Relaxed crystal structures

KZr2BO2 (P-3m1), relaxed in r2SCAN:
{"group": "P-3m1", "cell": {"a": 3.332, "c": 9.078}, "sites": [["B", "1a", 0, 0, 0], ["K", "1b", 0, 0, 0.5], ["Zr", "2d", "1/3", "2/3", 0.1566], ["O", "2d", "2/3", "1/3", 0.2874]]}

KZr4O3 (R-3m), relaxed in r2SCAN:
{"group": "R-3m", "cell": {"a": 3.283, "c": 41.957}, "sites": [["O", "3a", 0, 0, 0], ["K", "3b", 0, 0, 0.5], ["Zr", "6c", 0, 0, 0.3658], ["Zr", "6c", 0, 0, 0.759], ["O", "6c", 0, 0, 0.1203]]}

Zr2O (P-3m1), no spin, relaxed in r2SCAN:
{"group": "P-3m1", "cell": {"a": 3.275, "c": 5.195}, "sites": [["O", "1a", 0, 0, 0], ["Zr", "2d", "1/3", "2/3", 0.2584]]}

Zr2InB3 (P-3m1), relaxed in r2SCAN:
{"group": "P-3m1", "cell": {"a": 3.203, "c": 18.207}, "sites": [["Zr", "2c", 0, 0, 0.0976], ["Zr", "2c", 0, 0, 0.2872], ["B", "2d", "1/3", "2/3", 0], ["B", "2d", "1/3", "2/3", 0.1942], ["B", "2d", "1/3", "2/3", 0.8055], ["In", "2d", "1/3", "2/3", 0.4267]]}

Zr5Cd2B8 (P-3m1), relaxed in r2SCAN:
{"group": "P-3m1", "cell": {"a": 3.178, "c": 21.653}, "sites": [["Zr", "1a", 0, 0, 0], ["Zr", "2c", 0, 0, 0.1639], ["Zr", "2c", 0, 0, 0.3246], ["B", "2d", "1/3", "2/3", 0.082], ["B", "2d", "1/3", "2/3", 0.918], ["B", "2d", "1/3", "2/3", 0.2458], ["B", "2d", "1/3", "2/3", 0.7539], ["Cd", "2d", "1/3", "2/3", 0.4425]]}

Zr3TlB5 (R-3m), no spin, relaxed in r2SCAN:
{"group": "R-3m", "cell": {"a": 3.199, "c": 76.586}, "sites": [["Zr", "6c", 0, 0, 0.0229], ["Zr", "6c", 0, 0, 0.0693], ["Zr", "6c", 0, 0, 0.1144], ["Tl", "6c", 0, 0, 0.4811], ["B", "6c", 0, 0, 0.241], ["B", "6c", 0, 0, 0.2872], ["B", "6c", 0, 0, 0.3333], ["B", "6c", 0, 0, 0.3795], ["B", "6c", 0, 0, 0.4256]]}

Zr3TlB5 (R-3m), relaxed in r2SCAN:
{"group": "R-3m", "cell": {"a": 3.199, "c": 76.597}, "sites": [["Zr", "6c", 0, 0, 0.0229], ["Zr", "6c", 0, 0, 0.0692], ["Zr", "6c", 0, 0, 0.1144], ["Tl", "6c", 0, 0, 0.4811], ["B", "6c", 0, 0, 0.241], ["B", "6c", 0, 0, 0.2872], ["B", "6c", 0, 0, 0.3333], ["B", "6c", 0, 0, 0.3794], ["B", "6c", 0, 0, 0.4256]]}

Zr10Pb3B16 (P-6m2), relaxed in r2SCAN:
{"group": "P-6m2", "cell": {"a": 3.203, "c": 41.733}, "sites": [["Pb", "1c", "1/3", "2/3", 0], ["Pb", "2h", "1/3", "2/3", 0.4601], ["Zr", "2g", 0, 0, 0.0611], ["Zr", "2g", 0, 0, 0.1442], ["Zr", "2g", 0, 0, 0.2289], ["Zr", "2g", 0, 0, 0.3137], ["Zr", "2g", 0, 0, 0.3965], ["B", "2h", "1/3", "2/3", 0.1018], ["B", "2i", "2/3", "1/3", 0.1018], ["B", "2h", "1/3", "2/3", 0.1865], ["B", "2i", "2/3", "1/3", 0.1865], ["B", "2h", "1/3", "2/3", 0.2713], ["B", "2i", "2/3", "1/3", 0.2713], ["B", "2h", "1/3", "2/3", 0.3559], ["B", "2i", "2/3", "1/3", 0.356]]}

Zr10Pb3B14Bi (P3m1), relaxed in r2SCAN:
{"group": "P3m1", "cell": {"a": 3.224, "c": 43.893}, "sites": [["Bi", "1b", "1/3", "2/3", 0.0053], ["Pb", "1b", "1/3", "2/3", 0.2805], ["Pb", "1b", "1/3", "2/3", 0.6339], ["Pb", "1b", "1/3", "2/3", 0.9116], ["Zr", "1a", 0, 0, 0.0646], ["Zr", "1a", 0, 0, 0.1436], ["Zr", "1a", 0, 0, 0.2225], ["Zr", "1a", 0, 0, 0.3385], ["Zr", "1a", 0, 0, 0.4169], ["Zr", "1a", 0, 0, 0.4974], ["Zr", "1a", 0, 0, 0.5758], ["Zr", "1a", 0, 0, 0.6919], ["Zr", "1a", 0, 0, 0.7708], ["Zr", "1a", 0, 0, 0.8495], ["B", "1b", "1/3", "2/3", 0.1035], ["B", "1c", "2/3", "1/3", 0.1032], ["B", "1b", "1/3", "2/3", 0.1839], ["B", "1c", "2/3", "1/3", 0.1839], ["B", "1b", "1/3", "2/3", 0.3768], ["B", "1c", "2/3", "1/3", 0.3768], ["B", "1b", "1/3", "2/3", 0.4572], ["B", "1c", "2/3", "1/3", 0.4571], ["B", "1b", "1/3", "2/3", 0.5375], ["B", "1c", "2/3", "1/3", 0.5375], ["B", "1b", "1/3", "2/3", 0.7304], ["B", "1c", "2/3", "1/3", 0.7305], ["B", "1b", "1/3", "2/3", 0.8109], ["B", "1c", "2/3", "1/3", 0.8111]]}

Zr10Pb3B16 (P3m1), relaxed in r2SCAN:
{"group": "P3m1", "cell": {"a": 3.204, "c": 41.711}, "sites": [["Pb", "1b", "1/3", "2/3", 0], ["Pb", "1b", "1/3", "2/3", 0.4611], ["Pb", "1c", "2/3", "1/3", 0.539], ["Zr", "1a", 0, 0, 0.0613], ["Zr", "1a", 0, 0, 0.1444], ["Zr", "1a", 0, 0, 0.2291], ["Zr", "1a", 0, 0, 0.3139], ["Zr", "1a", 0, 0, 0.3969], ["Zr", "1a", 0, 0, 0.6031], ["Zr", "1a", 0, 0, 0.6861], ["Zr", "1a", 0, 0, 0.7709], ["Zr", "1a", 0, 0, 0.8556], ["Zr", "1a", 0, 0, 0.9387], ["B", "1b", "1/3", "2/3", 0.102], ["B", "1c", "2/3", "1/3", 0.102], ["B", "1b", "1/3", "2/3", 0.1867], ["B", "1c", "2/3", "1/3", 0.1868], ["B", "1b", "1/3", "2/3", 0.2715], ["B", "1c", "2/3", "1/3", 0.2715], ["B", "1b", "1/3", "2/3", 0.3562], ["B", "1c", "2/3", "1/3", 0.3564], ["B", "1b", "1/3", "2/3", 0.6436], ["B", "1c", "2/3", "1/3", 0.6438], ["B", "1b", "1/3", "2/3", 0.7285], ["B", "1c", "2/3", "1/3", 0.7285], ["B", "1b", "1/3", "2/3", 0.8133], ["B", "1c", "2/3", "1/3", 0.8132], ["B", "1b", "1/3", "2/3", 0.8981], ["B", "1c", "2/3", "1/3", 0.898]]}
